Relaxed structures from a DFT study of these cases:
- MoCl5 adsorbed on a full inhibitor layer of butylphosphonic acid (bound by BuPO3H2 + OH* → PC4H10O3* + H2O; 3.4 per nm²) on amorphous TiO2 with 4.1 OH per nm²
- the reaction [C4H9O3P]H* + MoCl5 → [C4H9O3P]MoCl4* + HCl at a full inhibitor layer of butylphosphonic acid (bound by BuPO3H2 + OH* → PC4H10O3* + H2O; 3.4 per nm²) on amorphous TiO2 with 4.1 OH per nm²
- the reaction MoCl5 → MoCl4* + Cl* at a full inhibitor layer of butylphosphonic acid (bound by BuPO3H2 + OH* → PC4H10O3* + H2O; 3.4 per nm²) on amorphous TiO2 with 4.1 OH per nm²
- the reaction O-H* + MoCl5 → O-MoCl4* + HCl at a full inhibitor layer of butylphosphonic acid (bound by BuPO3H2 + OH* → PC4H10O3* + H2O; 3.4 per nm²) on amorphous TiO2 with 4.1 OH per nm²
- MoCl5 adsorbed on a full inhibitor layer of butylphosphonic acid (bound by BuPO3H2 + OH* → PC4H10O3* + H2O; 3.4 per nm²), less one molecule per cell, on amorphous TiO2 with 4.1 OH per nm²
- the reaction [C4H9O3P]H* + MoCl5 → [C4H9O3P]MoCl4* + HCl at a full inhibitor layer of butylphosphonic acid (bound by BuPO3H2 + OH* → PC4H10O3* + H2O; 3.4 per nm²), less one molecule per cell, on amorphous TiO2 with 4.1 OH per nm²
- the reaction MoCl5 → MoCl4* + Cl* at a full inhibitor layer of butylphosphonic acid (bound by BuPO3H2 + OH* → PC4H10O3* + H2O; 3.4 per nm²), less one molecule per cell, on amorphous TiO2 with 4.1 OH per nm²
- the reaction O-H* + MoCl5 → O-MoCl4* + HCl at a full inhibitor layer of butylphosphonic acid (bound by BuPO3H2 + OH* → PC4H10O3* + H2O; 3.4 per nm²), less one molecule per cell, on amorphous TiO2 with 4.1 OH per nm²

They can include metastable forms and reference structures, such as a clean host or a free molecule. Learned potentials proposed many of the starting structures, and made any amorphous part.

A slab (C16Cl4H41MoO83P4Ti36, net moment 1 μB), relaxed in r2SCAN+rVV10 with the first 47 atoms held:
185
Lattice="13 0 0 -6.5 11.2583 0 0 0 30" pbc="T T F"
O 7.145 3.862 6
O -3.152 5.491 6.403
O 4.19 3.112 6.476
O 3.922 0.177 6.751
Ti 8.773 4.061 6.781
O -2.293 8.465 6.923
O 9.6 2.466 7.042
Ti 5.65 3.967 7.069
Ti -2.344 6.75 7.475
Ti 3.905 1.723 7.724
O 5.365 5.664 7.66
Ti -2.189 10.043 7.885
O -0.652 6.258 7.987
Ti 9.406 1.253 8.396
O 8.118 4.448 8.43
O 4.618 8.38 8.356
O 4.009 11.092 8.418
O 5.609 2.754 8.466
O 7.615 0.843 8.588
O 2.293 1.978 8.579
O -0.467 9.516 8.633
O -3.709 9.711 8.83
Ti 5.281 6.845 9.042
O 4.681 0.531 9.054
O -3.212 6.684 9.059
O 7.301 7.459 9.077
O 1.489 4.777 9.332
O 6.505 10.214 9.357
Ti 4.756 9.804 9.48
Ti 6.247 1.338 9.596
Ti 8.244 5.801 9.605
Ti 0.101 5.889 9.558
Ti -5.105 9.102 9.731
O 9.809 2.031 9.945
O 3.756 6.204 9.909
Ti 1.299 1.832 10.098
Ti 0.307 9.35 10.187
O 2.165 9.78 10.227
O -0.526 1.768 10.281
O 6.402 5.481 10.282
O 0.693 7.411 10.531
Ti 2.87 4.807 10.566
O -1.097 5.112 10.661
O 4.293 3.589 10.766
O 5.373 8.192 10.752
O -0.17 11.157 10.923
O 1.778 0.325 10.963
O 6.786 2.567 11.078
O 8.88 5.023 11.148
Ti 10.988 1.416 11.199
O 1.813 3.084 11.34
O -1.367 8.977 11.33
O 4.39 10.716 11.266
Ti 5.814 4.249 11.43
O -4.468 8.797 11.444
Ti -2.46 4.957 11.811
Ti 2.681 10.104 11.936
O 10.68 3.065 12.135
O 1.992 5.53 12.106
O 8.813 0.69 12.165
O 4.718 5.623 12.342
Ti 1.516 7.304 12.288
Ti -2.902 8.592 12.275
O -2.516 6.788 12.448
Ti 5.09 7.553 12.383
O 3.141 8.154 12.364
O 0.951 9.314 12.409
Ti 2.166 0.074 12.75
Ti 7.456 1.765 12.654
Ti -0.722 10.318 12.736
O -2.692 10.527 12.819
O 6.819 7.047 12.977
O 11.921 1.198 13.087
Ti 1.92 3.38 13.208
O 6.292 3.887 13.326
O 6.302 0.678 13.499
O 5.483 9.046 13.483
O 2.244 1.642 13.59
O -2.089 4.831 13.73
O -5.549 10.395 13.702
Ti -1.413 3.036 13.815
O 0.39 6.851 13.765
O 0.315 3.677 13.914
H 0.3 5.898 13.945
O -3.781 8.22 14.01
Ti 7.318 8.422 14.01
Ti 5.346 10.869 14.037
O 8.324 2.551 14.115
Ti 4.794 4.985 14.14
O 3.285 4.047 14.224
O -0.932 9.191 14.181
O 3.556 10.623 14.212
Ti -2.958 6.467 14.341
O 4.36 6.741 14.601
O 8.548 5.538 14.867
Ti 7.461 4.144 15.005
H 7.201 0.305 15.065
O 1.569 8.762 15.195
H 4.576 2.046 15.261
O 10.724 2.573 15.285
Ti -0.208 8.026 15.419
O -1.824 7.021 15.543
O 5.916 4.854 15.639
O 7.953 0.308 15.688
O 6.791 7.978 15.692
O 12.321 0.094 15.763
Ti 9.088 1.884 15.779
Ti 2.675 9.908 15.873
H 4.733 0.443 15.966
Ti 5.11 7.432 16.097
C 4.738 1.512 16.2
O 4.189 8.915 16.32
O 8.145 3.193 16.507
O 0.525 6.437 16.506
H 5.736 1.763 16.575
H 3.443 3.942 16.737
H 2.674 1.602 16.779
O 10.143 0.559 16.891
O 0.575 3.979 16.936
P 11.708 0.621 17.12
H -2.189 5.132 17.061
O -0.418 9.022 17.053
C 3.65 1.855 17.208
H 0.009 3.139 17.165
H 8.59 5.635 17.371
O -0.79 1.968 17.515
P 0.125 5.352 17.487
H -5.401 10.234 17.543
C 3.601 3.323 17.625
H 8.643 7.375 17.647
O 4.858 6.455 17.71
O 1.931 9.708 17.688
H 5.765 3.72 17.815
C -1.593 5.233 17.969
H 3.754 1.237 18.108
C 8.481 6.407 18.132
P 0.518 9.471 18.198
H 5.214 9.746 18.22
H 5.603 0.071 18.256
H 2.726 3.464 18.261
H -1.974 7.327 18.345
H 7.881 1.07 18.389
C 4.842 3.804 18.394
C 5.674 10.718 18.397
H -1.66 4.274 18.498
H 7.449 6.381 18.483
C -5.798 10.63 18.486
H 1.11 0.382 18.597
H -3.315 9.457 18.828
P 4.617 5.503 18.87
O 0.812 5.673 18.873
C -2.089 6.371 18.866
H 1.805 5.596 19.019
C -0.161 10.943 18.963
H 0.711 7.48 19.141
C 7.372 0.762 19.306
H 4.956 3.244 19.329
C -3.548 6.199 19.281
H 5.257 11.112 19.329
O 0.511 8.417 19.356
O 3.255 5.707 19.543
H 7.349 8.736 19.507
C -5.306 9.767 19.642
H 6.831 1.643 19.669
H 9.926 1.756 19.69
H 9.311 5.203 19.717
H -1.459 6.414 19.757
C -3.787 9.809 19.751
H -0.707 10.616 19.852
H -3.445 10.833 19.927
H 2.443 10.716 19.99
O 5.55 5.883 20.084
H -3.767 6.914 20.078
C 8.41 0.347 20.34
C 9.407 1.467 20.609
H -3.419 9.193 20.572
H -5.756 10.117 20.576
Cl 4.249 8.481 20.813
H 8.905 2.356 21
H 7.907 0.061 21.27
H 10.16 1.163 21.338
Mo 4.237 6.255 21.496
Cl 4.33 3.988 22.049
Cl 2.105 6.405 22.175
Cl 5.464 6.776 23.304
